Relaxed structures: Fm-3m BaO(100) on Pa-3 FeS2(100)

2 cells of BaO(100) on 1 of FeS2(100), with [010] along [010]; the film is strained by −2.3% and −2.3% in the plane and +1.9% along its normal. The learned potential PET-MAD placed the film on the substrate, for up to three pairs of terminations. DFT then relaxed up to 6 Å on each side of the interface, with the rest of the substrate held and the rest of the film rigid, and the same atoms of each slab alone.

The interface (14 Ba, 18 Fe, 14 O and 36 S atoms), relaxed in r2SCAN+rVV10:
82
Lattice="5.3892 0 0 0 5.3892 0 0 0 57.6" pbc="T T F"
S 4.743 2.061 7.281
S 3.337 4.755 7.284
Fe 5.34 0.066 8.001
Fe 2.745 2.758 8.001
S 2.064 0.661 8.42
S 0.63 3.357 8.418
S 4.77 0.629 9.952
S 3.316 3.322 9.953
Fe 5.384 2.689 10.564
Fe 2.704 5.382 10.565
S 2.068 2.064 11.18
S 0.629 4.759 11.18
S 4.77 2.075 12.624
S 3.314 4.77 12.624
Fe 0 0 13.243
Fe 2.695 2.695 13.243
S 2.075 0.619 13.862
S 0.619 3.314 13.862
S 4.77 0.619 15.319
S 3.314 3.314 15.319
Fe 2.695 0 15.938
Fe 0 2.695 15.938
S 2.075 2.075 16.557
S 0.619 4.77 16.557
S 4.77 2.075 18.013
S 3.314 4.77 18.013
Fe 0 0 18.632
Fe 2.695 2.695 18.632
S 2.075 0.619 19.251
S 0.619 3.314 19.251
S 4.77 0.619 20.708
S 3.314 3.314 20.708
Fe 2.695 0 21.327
Fe 0 2.695 21.327
S 2.075 2.075 21.946
S 0.619 4.77 21.946
S 4.77 2.075 23.402
S 3.314 4.77 23.402
Fe 0 0 24.021
Fe 2.695 2.695 24.021
S 2.075 0.619 24.64
S 0.619 3.314 24.64
S 4.766 0.626 26.09
S 3.32 3.321 26.09
Fe 2.696 0.003 26.719
Fe 0.001 2.697 26.719
S 2.075 2.073 27.334
S 0.624 4.768 27.334
S 4.762 2.046 28.851
S 3.329 4.741 28.85
Fe 2.66 2.645 29.327
Fe 0.042 5.34 29.327
S 2.053 0.665 30.014
S 0.65 3.36 30.011
Ba 2.754 0.32 33.311
Ba 0.065 3.014 33.317
O 0.042 0.323 33.509
O 2.771 3.017 33.506
Ba 0.063 0.327 36.136
O 2.753 0.33 36.089
O 0.07 3.024 36.095
Ba 2.761 3.022 36.135
O 0.065 0.332 38.954
Ba 2.76 0.332 38.954
Ba 0.065 3.026 38.954
O 2.76 3.026 38.954
Ba 0.065 0.332 41.765
O 2.76 0.332 41.765
O 0.065 3.026 41.765
Ba 2.76 3.026 41.765
O 0.065 0.332 44.575
Ba 2.76 0.332 44.575
Ba 0.065 3.026 44.575
O 2.76 3.026 44.575
Ba 0.066 0.334 47.397
Ba 2.761 3.028 47.397
O 2.754 0.332 47.462
O 0.059 3.027 47.462
O 0.063 0.321 50.02
O 2.758 3.016 50.02
Ba 2.76 0.329 50.188
Ba 0.065 3.024 50.188

The strained slab of Fm-3m BaO(100) alone (14 Ba and 14 O atoms), relaxed in r2SCAN+rVV10:
28
Lattice="5.3892 0 0 0 5.3892 0 0 0 30.24" pbc="T T F"
Ba 2.78 0.365 6.707
Ba 0.085 3.06 6.707
O 0.085 0.36 6.866
O 2.779 3.051 6.865
O 2.78 0.364 9.394
O 0.084 3.06 9.394
Ba 0.086 0.365 9.491
Ba 2.78 3.06 9.491
O 0.087 0.368 12.313
Ba 2.782 0.368 12.313
Ba 0.087 3.062 12.313
O 2.782 3.062 12.313
Ba 0.087 0.368 15.123
O 2.782 0.368 15.123
O 0.087 3.062 15.123
Ba 2.782 3.062 15.123
O 0.087 0.368 17.933
Ba 2.782 0.368 17.933
Ba 0.087 3.062 17.933
O 2.782 3.062 17.933
Ba 0.088 0.37 20.755
O 2.776 0.368 20.82
O 0.081 3.063 20.82
Ba 2.783 3.064 20.755
O 0.085 0.357 23.378
O 2.78 3.052 23.378
Ba 2.782 0.365 23.546
Ba 0.087 3.059 23.546
